Relaxed point defects in W8Se11Sn2S12 (P-3)

Each is one defect in a periodic cell, named by the atoms that it adds and removes. Nearby atoms may have rearranged, and its site needn't be the most stable one. Unless it was free, the lattice is the bulk crystal's, which may come from another functional.

One W vacancy (S36Se33Sn6W23), relaxed in r2SCAN+rVV10:
98
Lattice="-9.637 -5.5639 0 9.637 -5.5639 0 -19.274 0 19.5003" pbc="T T T"
Sn -6.441 -7.423 0.028
Sn -0.016 -7.423 0.021
Se -3.226 -5.567 0.009
Se 3.196 -5.57 0.009
Se 9.619 -5.567 0.009
Sn -3.229 -1.859 0.019
Se -1.078 -9.321 1.614
Se -4.264 -7.394 1.619
Se 2.158 -7.394 1.614
Se -7.554 -5.553 1.619
Se -1.128 -5.554 1.615
Se 5.3 -5.553 1.613
Se -4.292 -3.753 1.614
Se 2.134 -3.758 1.619
Se -1.056 -1.833 1.614
Se -3.131 -9.237 4.916
Se -0.003 -3.793 4.917
Se -6.487 -3.661 4.914
S -6.347 -9.232 5.027
S -8.027 -6.575 5.027
S -11.227 -6.538 5.022
S -1.709 -6.468 5.032
S -4.884 -6.448 5.027
S 1.688 -6.407 5.028
S -9.597 -3.817 5.027
S -3.252 -3.695 5.022
S -4.777 -0.894 5.021
W -7.903 -10.219 6.559
W -12.844 -7.418 6.573
W -9.635 -7.446 6.581
W -6.419 -7.418 6.601
W -3.252 -7.302 6.559
W -11.156 -4.725 6.604
W -8.103 -4.733 6.556
W -1.719 -4.662 6.606
W -14.425 -4.625 6.581
W -4.836 -4.62 6.58
W -6.383 -1.739 6.602
S -6.364 -9.262 8.149
S -11.236 -6.561 8.142
S -14.39 -6.454 8.141
S -8.044 -6.543 8.148
S -4.851 -6.448 8.149
S -1.689 -6.414 8.14
S -9.655 -3.819 8.136
S -3.271 -3.675 8.142
S -7.917 -0.89 8.137
Se -9.624 -9.357 8.24
Se -12.775 -3.66 8.238
Se -6.497 -3.673 8.237
Se -12.849 -7.42 11.229
Se -6.424 -7.419 11.228
Se -9.636 -1.855 11.22
S -11.242 -10.204 11.358
S -16.063 -7.419 11.358
S -9.639 -7.421 11.359
S -17.665 -4.636 11.359
S -14.452 -4.639 11.359
S -11.24 -4.636 11.358
S -8.03 -4.64 11.359
S -4.818 -4.634 11.359
S -12.851 -1.854 11.359
W -12.846 -9.303 12.913
W -9.636 -9.275 12.908
W -17.645 -6.476 12.911
W -14.481 -6.48 12.913
W -11.219 -6.475 12.913
W -8.057 -6.481 12.913
W -4.795 -6.475 12.913
W -16.057 -3.739 12.913
W -12.848 -3.71 12.908
W -9.633 -3.737 12.911
W -6.425 -3.71 12.908
W -11.267 -0.917 12.911
S -14.456 -10.194 14.46
S -16.068 -7.423 14.459
S -9.643 -7.424 14.46
S -20.872 -4.642 14.459
S -17.667 -4.631 14.459
S -14.447 -4.64 14.46
S -11.242 -4.629 14.459
S -8.024 -4.64 14.459
S -12.854 -1.859 14.459
Se -19.273 -7.419 14.604
Se -12.849 -7.419 14.606
Se -16.061 -1.856 14.606
Se -18.255 -9.308 17.902
Se -21.44 -7.376 17.902
Se -15.015 -7.379 17.901
Se -24.608 -5.581 17.906
Se -18.175 -5.583 17.902
Se -11.752 -5.583 17.901
Se -21.466 -3.743 17.901
Se -15.036 -3.738 17.906
Se -18.225 -1.822 17.906
Sn -16.081 -9.276 19.497
Sn -19.29 -3.717 19.497
Sn -12.862 -3.712 19.496
